Relaxed structures from a DFT study of these cases:
- a 2-atom In cluster on monolayer WSe2
- a single In adatom on monolayer WSe2
- a 3-atom In cluster on monolayer WSe2
- a 4-atom In cluster on monolayer WSe2
- a 5-atom In cluster on monolayer WSe2
- a 6-atom In cluster on monolayer WSe2

They can include metastable forms and reference structures, such as a clean host or a free molecule. Learned potentials proposed many of the starting structures, and made any amorphous part.

A slab (InSe32W16, net moment 1 μB), relaxed in r2SCAN+rVV10:
49
Lattice="13.1976 0 0 6.5988 11.4295 0 0 0 21.8" pbc="T T F"
Se 1.652 0.955 2.003
Se 4.954 0.956 2.004
Se 8.247 0.951 2
Se 11.546 0.952 1.996
Se 3.305 3.803 1.969
Se 6.595 3.808 2
Se 9.896 3.814 2
Se 13.201 3.809 2.013
Se 4.949 6.665 2
Se 8.251 6.666 2
Se 11.547 6.668 1.989
Se 14.853 6.669 2.015
Se 6.6 9.526 2.005
Se 9.903 9.525 2.005
Se 13.192 9.521 1.994
Se 16.498 9.529 1.996
W 3.302 0.003 3.666
W 9.899 0 3.664
W 13.192 0.006 3.665
W 11.531 2.847 3.662
W 1.687 2.867 3.66
W 4.933 2.867 3.664
W 8.245 2.855 3.663
W 3.311 5.668 3.656
W 6.6 5.711 3.663
W 9.905 5.721 3.666
W 13.174 5.728 3.668
W 8.25 8.569 3.665
W 11.551 8.56 3.667
W 14.842 8.598 3.662
W 18.14 8.575 3.664
W 13.197 11.42 3.664
Se 1.654 0.958 5.326
Se 4.953 0.956 5.328
Se 8.247 0.952 5.327
Se 11.543 0.95 5.332
Se 6.597 3.809 5.326
Se 9.893 3.81 5.329
Se 13.198 3.799 5.323
Se 4.946 6.661 5.322
Se 8.247 6.667 5.33
Se 11.546 6.668 5.348
Se 14.86 6.675 5.319
Se 6.599 9.525 5.325
Se 9.9 9.526 5.329
Se 13.193 9.524 5.339
Se 16.499 9.532 5.33
Se 3.294 3.812 5.363
In 13.978 5.333 7.785

A slab (InSe32W16, net moment 1 μB), relaxed in r2SCAN+rVV10:
49
Lattice="13.1976 0 0 6.5988 11.4295 0 0 0 21.8" pbc="T T F"
Se 8.244 0.949 1.994
Se 1.651 0.954 2
Se 4.948 0.952 1.998
Se 11.551 0.957 2.002
Se 3.298 3.808 2
Se 6.597 3.815 1.998
Se 9.902 3.808 2.012
Se 13.204 3.805 1.97
Se 4.948 6.664 2.001
Se 8.248 6.669 1.988
Se 11.55 6.665 2.012
Se 14.845 6.664 2.002
Se 6.602 9.525 2
Se 9.892 9.524 1.998
Se 13.198 9.529 1.994
Se 16.497 9.524 2.002
W 0.004 0.001 3.665
W 3.301 0.001 3.665
W 6.599 0 3.664
W 9.892 0.004 3.664
W 8.232 2.846 3.66
W 4.949 2.857 3.664
W 11.587 2.871 3.661
W 14.835 2.865 3.663
W 3.3 5.711 3.666
W 6.608 5.722 3.666
W 9.875 5.727 3.668
W 13.206 5.673 3.66
W 4.952 8.571 3.664
W 8.248 8.562 3.668
W 11.548 8.592 3.66
W 14.841 8.576 3.664
Se 8.244 0.949 5.331
Se 1.651 0.956 5.329
Se 4.949 0.954 5.33
Se 11.552 0.956 5.324
Se 3.297 3.806 5.329
Se 6.596 3.811 5.332
Se 9.896 3.797 5.324
Se 4.948 6.667 5.331
Se 11.557 6.675 5.324
Se 14.843 6.662 5.324
Se 6.598 9.526 5.332
Se 9.897 9.526 5.333
Se 13.197 9.529 5.332
Se 16.498 9.524 5.326
Se 13.198 3.81 5.362
Se 8.244 6.669 5.351
In 10.475 5.39 7.772

A slab (InSe32W16, net moment 1 μB), relaxed in r2SCAN+rVV10:
49
Lattice="13.1976 0 0 6.5988 11.4295 0 0 0 21.8" pbc="T T F"
Se 11.546 0.949 2.001
Se 1.65 0.95 2
Se 4.949 0.953 1.988
Se 8.25 0.951 2.014
Se 3.302 3.81 2.001
Se 6.594 3.809 1.998
Se 9.898 3.813 1.993
Se 13.198 3.809 2.002
Se 4.95 6.67 2
Se 8.247 6.668 1.997
Se 11.545 6.666 1.994
Se 14.849 6.671 2.002
Se 6.597 9.522 2
Se 9.897 9.529 1.998
Se 13.2 9.524 2.014
Se 16.504 9.52 1.97
W 3.308 0.006 3.666
W 6.576 0.013 3.671
W 4.949 2.847 3.667
W 1.652 2.856 3.665
W 8.249 2.879 3.661
W 11.542 2.861 3.663
W 3.303 5.716 3.664
W 6.6 5.715 3.664
W 9.898 5.715 3.662
W 13.191 5.718 3.664
W 8.249 8.571 3.664
W 11.531 8.561 3.662
W 14.888 8.585 3.661
W 18.134 8.579 3.664
W 6.599 11.426 3.664
W 16.507 11.388 3.659
Se 11.545 0.947 5.324
Se 1.647 0.951 5.331
Se 8.263 0.961 5.322
Se 3.299 3.812 5.331
Se 6.596 3.812 5.334
Se 9.9 3.817 5.331
Se 13.198 3.809 5.326
Se 4.95 6.67 5.329
Se 8.248 6.667 5.329
Se 11.542 6.662 5.332
Se 14.851 6.672 5.325
Se 6.597 9.522 5.329
Se 9.895 9.526 5.333
Se 13.197 9.508 5.324
Se 4.943 0.955 5.351
Se 16.497 9.525 5.363
In 13.78 11.107 7.758

A slab (InSe32W16, net moment 1 μB), relaxed in PBEsol:
49
Lattice="13.0828 0 0 6.5414 11.33 0 0 0 21.6103" pbc="T T F"
Se 4.91 0.941 1.95
Se 16.358 9.439 1.926
Se 1.64 0.94 1.963
Se 8.178 0.942 1.976
Se 11.447 0.94 1.959
Se 3.276 3.775 1.963
Se 6.53 3.773 1.958
Se 9.811 3.779 1.951
Se 13.086 3.774 1.961
Se 4.906 6.617 1.96
Se 8.175 6.61 1.951
Se 11.445 6.609 1.951
Se 14.721 6.612 1.959
Se 6.535 9.438 1.96
Se 13.085 9.442 1.975
Se 9.809 9.453 1.959
W 3.285 0.009 3.64
W 6.521 0.011 3.645
W 1.64 2.83 3.635
W 4.906 2.815 3.639
W 11.441 2.835 3.63
W 8.175 2.855 3.628
W 3.275 5.667 3.632
W 6.543 5.667 3.629
W 9.811 5.665 3.626
W 13.077 5.668 3.63
W 8.175 8.494 3.629
W 11.427 8.488 3.628
W 14.759 8.509 3.627
W 17.97 8.509 3.634
W 6.543 11.325 3.632
W 16.364 11.289 3.628
Se 1.633 0.942 5.31
Se 4.907 0.944 5.342
Se 11.447 0.94 5.3
Se 8.198 0.957 5.296
Se 3.271 3.78 5.31
Se 6.537 3.784 5.308
Se 9.813 3.786 5.305
Se 13.083 3.776 5.302
Se 4.908 6.614 5.304
Se 8.177 6.609 5.304
Se 11.44 6.603 5.305
Se 14.722 6.612 5.299
Se 6.538 9.438 5.304
Se 9.804 9.441 5.309
Se 13.082 9.416 5.295
Se 16.345 9.447 5.346
In 13.561 11.052 7.681

A slab (InSe32W16, net moment 1 μB), relaxed in rev-vdW-DF2:
49
Lattice="13.2181 0 0 6.609 11.4472 0 0 0 21.8338" pbc="T T F"
Se 1.653 0.952 1.991
Se 4.956 0.954 1.975
Se 8.264 0.953 2.001
Se 11.564 0.951 1.991
Se 3.307 3.816 1.991
Se 6.603 3.814 1.987
Se 9.913 3.82 1.984
Se 13.219 3.815 1.992
Se 4.958 6.682 1.991
Se 8.262 6.677 1.986
Se 11.562 6.676 1.984
Se 14.872 6.68 1.991
Se 6.606 9.536 1.991
Se 9.912 9.546 1.988
Se 13.22 9.538 2.001
Se 16.53 9.535 1.956
W 3.316 0.008 3.673
W 6.586 0.014 3.673
W 4.956 2.848 3.672
W 1.655 2.86 3.672
W 8.261 2.883 3.667
W 11.56 2.865 3.67
W 3.308 5.726 3.671
W 6.612 5.724 3.67
W 9.913 5.724 3.669
W 13.212 5.727 3.671
W 8.262 8.583 3.67
W 11.547 8.575 3.666
W 14.913 8.599 3.664
W 18.159 8.595 3.672
W 6.609 11.443 3.671
W 16.532 11.403 3.665
Se 11.563 0.948 5.347
Se 8.275 0.961 5.339
Se 13.219 3.815 5.35
Se 14.874 6.683 5.347
Se 13.219 9.524 5.339
Se 1.65 0.953 5.354
Se 4.954 0.956 5.376
Se 3.305 3.817 5.354
Se 6.605 3.818 5.355
Se 9.914 3.822 5.354
Se 4.958 6.681 5.351
Se 8.261 6.678 5.353
Se 11.56 6.674 5.354
Se 6.607 9.536 5.351
Se 9.91 9.541 5.355
Se 16.521 9.54 5.388
In 13.699 11.168 7.844

A slab (In2Se32W16), relaxed in r2SCAN+rVV10:
50
Lattice="13.1976 0 0 6.5988 11.4295 0 0 0 21.8" pbc="T T F"
Se 1.646 0.95 2.002
Se 11.549 0.945 1.994
Se 4.95 0.952 2
Se 8.252 0.953 2.007
Se 3.3 3.812 1.999
Se 6.601 3.811 2.006
Se 9.894 3.805 1.998
Se 13.197 3.809 1.994
Se 4.952 6.671 2.004
Se 8.242 6.665 2.001
Se 11.562 6.676 1.977
Se 14.848 6.668 2
Se 6.594 9.527 1.999
Se 9.895 9.523 1.997
Se 13.198 9.525 2
Se 16.505 9.53 2.016
W 9.921 5.727 3.638
W 9.905 0.011 3.678
W 11.553 2.836 3.653
W 4.947 2.857 3.663
W 8.239 2.858 3.676
W 14.845 2.857 3.661
W 6.591 5.707 3.677
W 13.19 5.716 3.659
W 16.495 5.717 3.663
W 4.958 8.57 3.677
W 8.234 8.583 3.659
W 11.546 8.565 3.66
W 14.844 8.571 3.664
W 9.896 11.428 3.662
W 13.197 11.425 3.664
W 19.79 11.427 3.668
Se 8.244 0.947 5.337
Se 1.652 0.954 5.327
Se 4.945 0.951 5.327
Se 11.55 0.96 5.343
Se 3.295 3.809 5.327
Se 9.901 3.838 5.317
Se 13.196 3.807 5.32
Se 4.941 6.667 5.337
Se 8.275 6.651 5.321
Se 11.552 6.669 5.328
Se 14.842 6.666 5.326
Se 6.603 9.524 5.342
Se 9.897 9.525 5.322
Se 13.194 9.52 5.328
Se 16.499 9.527 5.334
Se 6.593 3.805 5.351
In 8.919 3.158 7.949
In 7.178 5.943 7.928

A slab (In2Se32W16), relaxed in r2SCAN+rVV10:
50
Lattice="13.1976 0 0 6.5988 11.4295 0 0 0 21.8" pbc="T T F"
Se 4.949 0.939 1.985
Se 8.25 0.947 1.992
Se 1.649 0.954 2.004
Se 11.548 0.954 2.003
Se 3.294 3.811 2
Se 6.604 3.812 1.995
Se 9.906 3.811 1.992
Se 13.196 3.811 2.001
Se 4.948 6.676 1.99
Se 8.252 6.671 1.996
Se 11.547 6.667 2.006
Se 14.845 6.668 1.996
Se 6.598 9.526 2.005
Se 9.897 9.524 2.006
Se 13.198 9.524 2.004
Se 16.497 9.525 2.005
W 4.952 2.836 3.643
W 3.302 0.002 3.667
W 6.597 0.006 3.663
W 9.895 0.003 3.667
W 13.197 0.003 3.669
W 8.266 2.85 3.653
W 11.547 2.86 3.668
W 14.836 2.857 3.669
W 6.594 5.73 3.654
W 9.892 5.708 3.666
W 13.201 5.713 3.669
W 16.501 5.729 3.66
W 4.948 8.571 3.668
W 8.247 8.569 3.669
W 11.547 8.573 3.669
W 14.848 8.569 3.667
Se 1.649 0.952 5.335
Se 4.951 0.953 5.333
Se 8.246 0.958 5.333
Se 11.546 0.954 5.334
Se 3.314 3.803 5.313
Se 6.593 3.806 5.305
Se 9.892 3.808 5.336
Se 13.194 3.812 5.339
Se 4.954 6.664 5.338
Se 8.244 6.663 5.337
Se 11.545 6.666 5.332
Se 14.852 6.666 5.335
Se 6.599 9.526 5.333
Se 9.898 9.525 5.333
Se 13.199 9.528 5.331
Se 16.496 9.527 5.333
In 3.861 4.994 8.028
In 6.854 4.11 8.171

A slab (In2Se32W16), relaxed in r2SCAN+rVV10:
50
Lattice="13.1976 0 0 6.5988 11.4295 0 0 0 21.8" pbc="T T F"
Se 1.645 0.957 1.99
Se 4.954 0.958 1.993
Se 8.248 0.954 2.005
Se 11.548 0.952 2.005
Se 3.301 3.808 2.004
Se 6.598 3.809 2.006
Se 9.898 3.808 1.997
Se 13.198 3.809 2.003
Se 4.949 6.665 2.004
Se 8.243 6.663 1.994
Se 11.552 6.661 1.996
Se 14.847 6.665 2.003
Se 6.591 9.527 1.992
Se 9.896 9.528 1.995
Se 13.207 9.529 1.989
Se 16.497 9.524 2.005
W 11.562 8.575 3.646
W 3.298 0.02 3.653
W 1.65 2.852 3.667
W 4.949 2.853 3.67
W 8.251 2.86 3.669
W 11.546 2.86 3.667
W 3.299 5.713 3.668
W 6.598 5.712 3.67
W 9.894 5.712 3.66
W 13.201 5.709 3.668
W 4.951 8.573 3.668
W 8.236 8.569 3.651
W 14.845 8.572 3.667
W 6.607 11.427 3.665
W 13.192 11.426 3.665
W 16.497 11.428 3.668
Se 1.654 0.948 5.336
Se 4.945 0.946 5.336
Se 8.246 0.952 5.332
Se 11.551 0.952 5.332
Se 3.299 3.807 5.334
Se 6.6 3.808 5.338
Se 9.899 3.815 5.335
Se 13.199 3.805 5.333
Se 4.946 6.668 5.334
Se 8.249 6.677 5.332
Se 11.548 6.68 5.323
Se 14.849 6.666 5.334
Se 6.603 9.524 5.334
Se 9.9 9.521 5.304
Se 13.194 9.523 5.334
Se 16.497 9.524 5.332
In 9.974 6.572 8.004
In 9.89 9.696 8.185

A slab (In2Se32W16), relaxed in PBEsol:
50
Lattice="13.0828 0 0 6.5414 11.33 0 0 0 21.6103" pbc="T T F"
Se 4.903 0.928 1.939
Se 8.179 0.941 1.949
Se 6.547 3.775 1.945
Se 9.823 3.78 1.936
Se 14.71 6.605 1.944
Se 1.634 0.951 1.959
Se 11.447 0.953 1.963
Se 3.268 3.781 1.967
Se 13.083 3.784 1.971
Se 4.907 6.612 1.961
Se 8.186 6.611 1.966
Se 11.444 6.603 1.975
Se 6.541 9.445 1.959
Se 9.814 9.442 1.963
Se 13.086 9.434 1.967
Se 16.347 9.44 1.957
W 0.003 0.003 3.633
W 3.271 0.005 3.632
W 6.535 0.007 3.627
W 9.809 -0.001 3.63
W 4.919 2.806 3.608
W 8.205 2.839 3.613
W 11.433 2.844 3.638
W 14.711 2.83 3.64
W 9.806 5.635 3.643
W 6.546 5.653 3.622
W 13.095 5.673 3.645
W 16.333 5.685 3.634
W 8.178 8.508 3.636
W 11.443 8.499 3.639
W 14.723 8.477 3.635
W 17.983 8.511 3.631
Se 1.634 0.943 5.311
Se 4.905 0.94 5.308
Se 11.443 0.945 5.304
Se 8.177 0.952 5.295
Se 3.292 3.768 5.297
Se 6.533 3.76 5.288
Se 9.795 3.772 5.334
Se 13.078 3.778 5.316
Se 4.92 6.618 5.301
Se 8.169 6.61 5.312
Se 11.442 6.606 5.314
Se 14.727 6.605 5.337
Se 13.088 9.444 5.303
Se 16.35 9.448 5.312
Se 6.538 9.45 5.306
Se 9.814 9.45 5.31
In 3.901 5.4 7.772
In 7.177 4.908 7.853

A slab (In2Se32W16), relaxed in rev-vdW-DF2:
50
Lattice="13.2181 0 0 6.609 11.4472 0 0 0 21.8338" pbc="T T F"
Se 4.954 0.942 1.973
Se 1.652 0.958 1.991
Se 8.264 0.952 1.983
Se 11.567 0.96 1.995
Se 3.303 3.817 1.995
Se 6.615 3.81 1.977
Se 9.925 3.816 1.961
Se 13.219 3.819 1.999
Se 4.956 6.68 1.99
Se 8.272 6.678 1.995
Se 11.562 6.672 2.003
Se 14.859 6.676 1.973
Se 6.609 9.543 1.987
Se 9.915 9.542 1.991
Se 13.219 9.535 1.996
Se 16.517 9.54 1.986
W 0.004 0 3.673
W 3.306 0.005 3.673
W 6.601 0.007 3.668
W 9.911 -0.001 3.67
W 4.966 2.837 3.653
W 8.294 2.872 3.653
W 11.551 2.874 3.674
W 14.865 2.858 3.678
W 6.613 5.713 3.659
W 9.91 5.687 3.677
W 13.228 5.728 3.68
W 16.501 5.743 3.667
W 8.263 8.598 3.672
W 11.56 8.588 3.676
W 14.875 8.569 3.671
W 18.169 8.6 3.667
Se 8.262 0.964 5.344
Se 3.322 3.812 5.343
Se 6.604 3.804 5.336
Se 4.968 6.684 5.337
Se 13.222 9.54 5.349
Se 4.956 0.95 5.359
Se 1.651 0.953 5.358
Se 11.563 0.956 5.351
Se 9.901 3.813 5.382
Se 13.215 3.816 5.361
Se 8.255 6.678 5.353
Se 11.56 6.672 5.358
Se 14.873 6.677 5.374
Se 6.606 9.544 5.355
Se 9.915 9.546 5.357
Se 16.519 9.543 5.358
In 4.03 5.526 7.949
In 7.384 4.917 7.965

A slab (In3Se32W16, net moment 1 μB), relaxed in r2SCAN+rVV10:
51
Lattice="13.1976 0 0 6.5988 11.4295 0 0 0 21.8" pbc="T T F"
Se 8.247 0.936 1.977
Se 11.551 0.94 1.997
Se 1.655 0.953 1.994
Se 4.946 0.952 2.007
Se 3.298 3.812 2.006
Se 6.587 3.811 1.998
Se 9.907 3.819 1.985
Se 13.212 3.816 1.993
Se 4.947 6.669 2.003
Se 8.245 6.674 1.995
Se 11.551 6.671 2.002
Se 14.85 6.669 2.011
Se 6.6 9.525 2.009
Se 9.896 9.526 2.008
Se 13.194 9.524 2.004
Se 16.497 9.521 2.006
W 8.252 2.836 3.63
W 11.562 2.854 3.643
W 0.015 0.006 3.664
W 3.291 0.001 3.669
W 6.605 -0.001 3.665
W 9.884 0.001 3.662
W 1.647 2.848 3.667
W 4.936 2.857 3.671
W 3.304 5.714 3.675
W 6.6 5.725 3.663
W 9.888 5.727 3.659
W 13.198 5.714 3.67
W 8.248 8.569 3.672
W 11.545 8.573 3.669
W 14.842 8.576 3.671
W 18.144 8.57 3.67
Se 4.948 0.949 5.33
Se 1.647 0.956 5.347
Se 8.252 0.964 5.331
Se 11.544 0.958 5.32
Se 3.295 3.81 5.342
Se 6.618 3.796 5.309
Se 9.902 3.804 5.286
Se 13.195 3.808 5.332
Se 4.955 6.666 5.339
Se 8.248 6.66 5.344
Se 11.545 6.666 5.33
Se 14.848 6.67 5.335
Se 6.599 9.53 5.337
Se 9.896 9.526 5.336
Se 13.195 9.528 5.335
Se 16.495 9.527 5.333
In 9.5 3.12 8.032
In 12.305 1.857 8.095
In 6.959 4.851 8.09

A slab (In3Se32W16, net moment 1 μB), relaxed in r2SCAN+rVV10:
51
Lattice="13.1976 0 0 6.5988 11.4295 0 0 0 21.8" pbc="T T F"
Se 1.65 0.953 2.003
Se 4.95 0.955 1.999
Se 8.25 0.954 2
Se 11.548 0.953 2.007
Se 3.301 3.811 2.001
Se 6.6 3.812 2.001
Se 9.899 3.806 1.995
Se 13.195 3.804 1.995
Se 4.952 6.668 2.002
Se 8.247 6.668 2.001
Se 11.545 6.664 2.006
Se 14.853 6.666 2
Se 6.598 9.524 2.007
Se 9.892 9.529 1.994
Se 13.2 9.53 1.992
Se 16.498 9.525 2.003
W 11.544 8.588 3.65
W 0.002 0 3.669
W 3.301 -0.001 3.664
W 6.598 0.004 3.661
W 9.894 0 3.668
W 4.949 2.857 3.664
W 8.251 2.859 3.663
W 11.545 2.864 3.67
W 14.844 2.857 3.663
W 3.307 5.713 3.665
W 6.6 5.714 3.668
W 9.887 5.7 3.664
W 13.203 5.702 3.658
W 4.947 8.569 3.669
W 8.253 8.572 3.667
W 14.842 8.574 3.662
Se 1.653 0.953 5.33
Se 4.949 0.955 5.328
Se 8.248 0.957 5.329
Se 11.547 0.952 5.332
Se 3.301 3.807 5.328
Se 6.6 3.809 5.33
Se 9.899 3.81 5.339
Se 13.197 3.808 5.337
Se 4.953 6.666 5.334
Se 8.251 6.666 5.334
Se 11.549 6.668 5.311
Se 14.846 6.663 5.322
Se 6.6 9.524 5.33
Se 9.901 9.527 5.331
Se 13.191 9.525 5.324
Se 16.492 9.523 5.333
In 13.914 7.981 8.043
In 11.442 5.771 8.118
In 12.656 7.061 10.491

A slab (In3Se32W16, net moment 3 μB), relaxed in r2SCAN+rVV10:
51
Lattice="13.1976 0 0 6.5988 11.4295 0 0 0 21.8" pbc="T T F"
Se 1.65 0.953 1.998
Se 4.953 0.953 1.996
Se 8.252 0.952 2.001
Se 11.545 0.954 2.004
Se 3.307 3.809 1.989
Se 6.603 3.81 2
Se 9.899 3.811 2.001
Se 13.195 3.809 1.999
Se 4.946 6.668 2.006
Se 8.246 6.663 2.007
Se 11.545 6.665 1.999
Se 14.848 6.67 1.999
Se 6.598 9.524 2.005
Se 9.898 9.522 1.997
Se 13.201 9.524 2.001
Se 16.5 9.529 2.003
W 1.661 2.863 3.648
W 6.598 0.001 3.663
W 9.896 0.003 3.67
W 13.196 0.003 3.666
W 4.953 2.855 3.661
W 8.25 2.856 3.664
W 11.541 2.86 3.669
W 3.297 5.704 3.664
W 6.593 5.709 3.668
W 9.898 5.709 3.67
W 13.192 5.714 3.661
W 8.249 8.573 3.666
W 11.547 8.574 3.66
W 14.852 8.578 3.665
W 18.143 8.572 3.669
W 9.901 11.428 3.66
Se 4.949 0.95 5.326
Se 1.654 0.957 5.318
Se 8.246 0.953 5.331
Se 11.55 0.956 5.334
Se 3.302 3.807 5.334
Se 6.6 3.805 5.33
Se 9.898 3.808 5.337
Se 13.197 3.811 5.328
Se 4.942 6.663 5.333
Se 8.245 6.667 5.329
Se 11.545 6.668 5.327
Se 14.845 6.668 5.33
Se 6.601 9.526 5.329
Se 9.899 9.527 5.329
Se 13.195 9.527 5.326
Se 16.498 9.529 5.334
In 12.277 4.783 8.119
In 15.749 5.45 8.127
In 13.952 5.327 10.458

A slab (In3Se32W16, net moment 1 μB), relaxed in r2SCAN+rVV10:
51
Lattice="13.1976 0 0 6.5988 11.4295 0 0 0 21.8" pbc="T T F"
Se 1.65 0.953 2.005
Se 4.948 0.954 2.002
Se 8.249 0.953 1.996
Se 11.55 0.954 1.999
Se 3.299 3.805 1.995
Se 6.598 3.81 1.997
Se 9.899 3.809 1.997
Se 13.199 3.81 1.998
Se 4.953 6.669 1.996
Se 8.248 6.667 1.998
Se 11.551 6.669 1.998
Se 14.845 6.669 2.013
Se 6.595 9.523 2.008
Se 9.9 9.525 2.005
Se 13.197 9.524 1.995
Se 16.498 9.525 1.998
W 3.3 0.001 3.668
W 9.897 0.003 3.659
W 13.194 0.001 3.668
W 4.947 2.859 3.665
W 8.247 2.857 3.661
W 11.549 2.858 3.662
W 14.848 2.861 3.666
W 3.314 5.704 3.658
W 6.6 5.712 3.661
W 9.897 5.714 3.66
W 13.184 5.705 3.666
W 8.248 8.567 3.666
W 11.553 8.573 3.666
W 14.843 8.591 3.665
W 18.138 8.567 3.67
W 13.198 11.427 3.661
Se 1.65 0.953 5.331
Se 4.953 0.953 5.328
Se 8.247 0.954 5.325
Se 11.545 0.955 5.329
Se 3.301 3.811 5.334
Se 6.601 3.808 5.328
Se 9.897 3.81 5.326
Se 13.196 3.804 5.334
Se 4.95 6.661 5.333
Se 8.25 6.663 5.328
Se 11.543 6.668 5.331
Se 14.855 6.67 5.321
Se 6.597 9.522 5.331
Se 9.899 9.524 5.33
Se 13.197 9.53 5.337
Se 16.495 9.531 5.334
In 13.398 6.136 8.105
In 16.257 7.438 8.08
In 14.775 6.844 10.555

A slab (In3Se32W16, net moment 1 μB), relaxed in r2SCAN+rVV10:
51
Lattice="13.1976 0 0 6.5988 11.4295 0 0 0 21.8" pbc="T T F"
Se 1.652 0.949 2.007
Se 4.946 0.942 2.002
Se 8.249 0.945 1.998
Se 11.549 0.952 2.005
Se 3.288 3.813 1.984
Se 6.6 3.807 1.982
Se 9.908 3.813 1.989
Se 13.196 3.809 2.007
Se 4.939 6.676 1.979
Se 8.257 6.674 1.999
Se 11.55 6.672 1.996
Se 14.846 6.668 2.005
Se 6.602 9.524 2.006
Se 9.9 9.524 2.007
Se 13.195 9.521 1.996
Se 16.496 9.526 2.007
W 4.936 2.865 3.642
W 8.26 2.862 3.643
W 6.58 5.724 3.637
W 0 0 3.671
W 9.901 0 3.671
W 1.656 2.859 3.668
W 11.544 2.857 3.67
W 3.31 5.711 3.661
W 9.912 5.708 3.661
W 13.193 5.717 3.668
W 4.95 8.563 3.667
W 8.254 8.579 3.673
W 11.55 8.572 3.671
W 14.842 8.575 3.669
W 9.896 11.422 3.676
W 13.202 11.417 3.665
Se 1.647 0.955 5.336
Se 4.951 0.969 5.328
Se 8.247 0.963 5.334
Se 11.55 0.952 5.338
Se 3.307 3.81 5.333
Se 6.593 3.816 5.293
Se 9.892 3.811 5.341
Se 13.2 3.811 5.333
Se 4.955 6.66 5.335
Se 8.232 6.655 5.32
Se 11.545 6.665 5.34
Se 14.852 6.664 5.329
Se 6.596 9.523 5.335
Se 9.901 9.521 5.347
Se 13.198 9.527 5.343
Se 16.498 9.52 5.334
In 6.532 0.756 7.986
In 9.13 5.537 8.011
In 6.646 3.805 8.129

A slab (In3Se32W16, net moment 1 μB), relaxed in r2SCAN+rVV10:
51
Lattice="13.1976 0 0 6.5988 11.4295 0 0 0 21.8" pbc="T T F"
Se 1.653 0.953 2.005
Se 4.945 0.954 2.005
Se 8.234 0.961 1.992
Se 11.56 0.962 1.992
Se 3.298 3.808 2.005
Se 6.598 3.811 2.006
Se 9.899 3.813 1.994
Se 13.198 3.811 2.008
Se 4.955 6.656 1.991
Se 8.248 6.664 2.005
Se 11.55 6.664 2.007
Se 14.843 6.655 1.998
Se 6.608 9.528 1.986
Se 9.899 9.523 2.004
Se 13.185 9.529 1.984
Se 16.499 9.525 1.984
W 9.898 0.019 3.64
W 4.964 8.564 3.642
W 14.832 8.572 3.64
W 1.65 2.856 3.673
W 4.948 2.857 3.671
W 8.258 2.862 3.665
W 11.538 2.862 3.666
W 3.305 5.716 3.666
W 6.598 5.713 3.673
W 9.899 5.709 3.668
W 13.197 5.71 3.676
W 8.246 8.575 3.666
W 11.553 8.575 3.667
W 6.602 11.424 3.666
W 9.899 11.426 3.671
W 13.193 11.422 3.666
Se 1.651 0.948 5.339
Se 8.252 0.946 5.327
Se 11.542 0.944 5.328
Se 4.948 0.95 5.337
Se 3.3 3.814 5.337
Se 6.604 3.807 5.337
Se 9.898 3.807 5.345
Se 13.191 3.804 5.342
Se 4.95 6.683 5.338
Se 8.25 6.668 5.334
Se 11.545 6.669 5.337
Se 14.85 6.684 5.331
Se 6.59 9.52 5.332
Se 9.898 9.521 5.335
Se 13.207 9.521 5.334
Se 16.496 9.53 5.284
In 9.953 1.191 8.065
In 16.459 6.49 8.055
In 16.564 9.546 8.091

A slab (In3Se32W16, net moment 3 μB), relaxed in r2SCAN+rVV10:
51
Lattice="13.1976 0 0 6.5988 11.4295 0 0 0 21.8" pbc="T T F"
Se 1.649 0.948 1.992
Se 4.951 0.954 1.997
Se 8.251 0.953 1.997
Se 11.547 0.954 2.002
Se 3.304 3.812 1.988
Se 6.601 3.811 2
Se 9.899 3.811 1.997
Se 13.192 3.808 1.999
Se 4.948 6.666 2
Se 8.249 6.665 2.005
Se 11.544 6.666 1.997
Se 14.848 6.668 2
Se 6.596 9.522 2.003
Se 9.897 9.524 1.996
Se 13.2 9.524 1.998
Se 16.499 9.527 2.002
W 1.66 2.857 3.646
W 0 0.001 3.666
W 3.301 0 3.661
W 6.601 0.002 3.662
W 9.898 0.003 3.667
W 4.95 2.859 3.661
W 8.252 2.856 3.662
W 11.538 2.858 3.67
W 3.301 5.707 3.664
W 6.596 5.713 3.668
W 9.9 5.709 3.67
W 13.193 5.715 3.66
W 8.251 8.573 3.667
W 11.546 8.575 3.661
W 14.851 8.578 3.665
W 18.143 8.57 3.668
Se 1.654 0.956 5.325
Se 4.95 0.952 5.326
Se 8.248 0.954 5.333
Se 11.549 0.953 5.336
Se 3.295 3.807 5.332
Se 6.601 3.807 5.331
Se 9.897 3.81 5.342
Se 13.203 3.809 5.327
Se 4.943 6.662 5.339
Se 8.247 6.667 5.334
Se 11.548 6.67 5.333
Se 14.845 6.667 5.328
Se 6.599 9.524 5.332
Se 9.899 9.528 5.331
Se 13.196 9.528 5.329
Se 16.498 9.528 5.336
In 12.245 4.724 8.13
In 15.73 5.438 8.143
In 13.905 5.377 10.451

A slab (In3Se32W16, net moment 3 μB), relaxed in r2SCAN+rVV10:
51
Lattice="13.1976 0 0 6.5988 11.4295 0 0 0 21.8" pbc="T T F"
Se 1.652 0.952 1.995
Se 4.947 0.953 2.004
Se 8.249 0.953 2.005
Se 11.546 0.954 2
Se 3.298 3.809 1.999
Se 6.6 3.811 2
Se 9.898 3.809 2.003
Se 13.196 3.808 1.999
Se 4.949 6.664 1.997
Se 8.249 6.664 2
Se 11.545 6.665 2
Se 14.846 6.665 1.999
Se 6.597 9.528 1.993
Se 9.901 9.529 1.993
Se 13.198 9.524 2
Se 16.496 9.525 1.998
W 0.004 0.008 3.662
W 3.295 -0.001 3.669
W 1.648 2.856 3.662
W 4.949 2.861 3.665
W 8.248 2.86 3.669
W 11.549 2.857 3.667
W 6.597 5.713 3.666
W 9.901 5.71 3.668
W 13.198 5.713 3.663
W 16.493 5.711 3.663
W 8.254 8.579 3.654
W 11.548 8.572 3.661
W 14.848 8.57 3.664
W 18.144 8.57 3.655
W 13.198 11.428 3.667
W 16.499 11.427 3.668
Se 1.649 0.952 5.337
Se 4.949 0.954 5.331
Se 8.248 0.951 5.332
Se 11.55 0.952 5.333
Se 3.295 3.807 5.331
Se 6.598 3.812 5.337
Se 9.9 3.808 5.337
Se 13.199 3.81 5.331
Se 4.947 6.667 5.329
Se 8.25 6.674 5.332
Se 11.551 6.668 5.33
Se 14.845 6.666 5.329
Se 6.602 9.527 5.313
Se 9.898 9.524 5.332
Se 13.197 9.522 5.33
Se 16.498 9.521 5.332
In 6.622 6.424 8.118
In 7.72 9.87 8.187
In 5.873 8.535 10.022
